Relaxed surfaces of Hf3O (P-31m)

Miller indices refer to the conventional cell with roughly a = 5.5 Å, c = 5.1 Å. A slab's termination, or an adsorbate's site, needn't be the most stable one. Unless it was free, the lattice is the bulk crystal's, which may come from another functional.

A (0001) slab (18 Hf and 6 O atoms), relaxed in PBEsol:
24
Lattice="5.5303 0 0 -2.7651 4.7894 0 0 0 30.2397" pbc="T T F"
O 2.765 1.596 7.865
Hf 1.864 0.035 8.842
Hf 4.568 1.597 8.842
Hf 1.864 3.158 8.842
Hf 3.669 0.002 11.256
Hf 0.932 1.611 11.256
Hf 3.694 3.176 11.256
O 2.765 1.596 12.58
O 0 3.193 12.579
Hf -0.922 1.603 13.896
Hf 1.838 3.19 13.896
Hf -0.916 4.786 13.896
Hf 3.681 0.003 16.343
Hf 0.927 1.6 16.343
Hf 3.687 3.187 16.343
O 2.765 1.596 17.661
O 0 3.193 17.66
Hf -0.929 1.613 18.984
Hf 1.833 3.178 18.984
Hf -0.904 4.788 18.984
Hf 0.902 1.631 21.397
Hf -1.803 3.193 21.397
Hf 0.901 4.754 21.397
O 0 3.193 22.375

A (0001) slab (18 Hf and 6 O atoms), relaxed in PBEsol with the first 8 atoms held:
24
Lattice="5.5303 0 0 -2.7651 4.7894 0 0 0 28.9175" pbc="T T F"
O 2.765 1.596 12.58
O 0 3.193 12.58
Hf 1.851 0 13.902
Hf -0.925 1.603 13.902
Hf 1.84 3.187 13.902
Hf 3.68 0 16.338
Hf 0.925 1.603 16.338
Hf -1.84 3.187 16.338
O 2.765 1.596 7.827
O 0 3.193 7.827
Hf 1.913 0 8.791
Hf -0.957 1.657 8.791
Hf 1.809 3.132 8.791
Hf 3.671 0 11.252
Hf 0.93 1.61 11.252
Hf -1.835 3.179 11.252
O 2.765 1.596 17.665
O 0 3.193 17.665
Hf 1.862 0 19.003
Hf -0.931 1.613 19.003
Hf 1.834 3.177 19.003
Hf 3.696 0 21.366
Hf 0.917 1.588 21.366
Hf -1.848 3.201 21.366

A (2-1-11) slab (30 Hf and 10 O atoms), relaxed in PBEsol:
40
Lattice="7.5093 0 0 1.4 7.3776 0 0 0 25.0758" pbc="T T F"
O 5.486 2.477 7.491
O 3.457 4.928 7.491
Hf 7.719 2.241 7.59
Hf 5.645 4.674 7.626
Hf 3.641 7.166 7.59
Hf 5.244 0.269 7.92
Hf 1.242 5.102 7.92
Hf 3.261 2.7 7.991
Hf 0.215 0.178 9.904
Hf 5.667 2.628 9.926
Hf 3.639 5.077 9.926
O 5.48 0.359 10.119
O 1.375 5.317 10.119
Hf 3.232 0.581 10.299
Hf 1.174 3.067 10.299
Hf 6.648 5.505 10.312
Hf 5.686 0.578 12.349
Hf 1.628 5.478 12.349
Hf 3.641 3.015 12.374
O 3.437 0.772 12.538
O 1.4 3.233 12.538
Hf 1.196 0.99 12.702
Hf 6.66 3.427 12.727
Hf 4.608 5.904 12.727
Hf 3.663 0.938 14.777
Hf 1.605 3.424 14.777
Hf 7.098 5.878 14.764
O 6.866 3.646 14.957
O 4.862 6.066 14.957
Hf 6.679 1.377 15.15
Hf 4.622 3.827 15.172
Hf 2.598 6.305 15.15
Hf 1.575 1.305 17.085
Hf 7.102 3.736 17.156
Hf 4.994 6.281 17.156
Hf 4.627 1.764 17.486
Hf 2.596 4.217 17.486
Hf 8.101 6.708 17.45
O 6.86 1.528 17.584
O 2.78 6.455 17.584
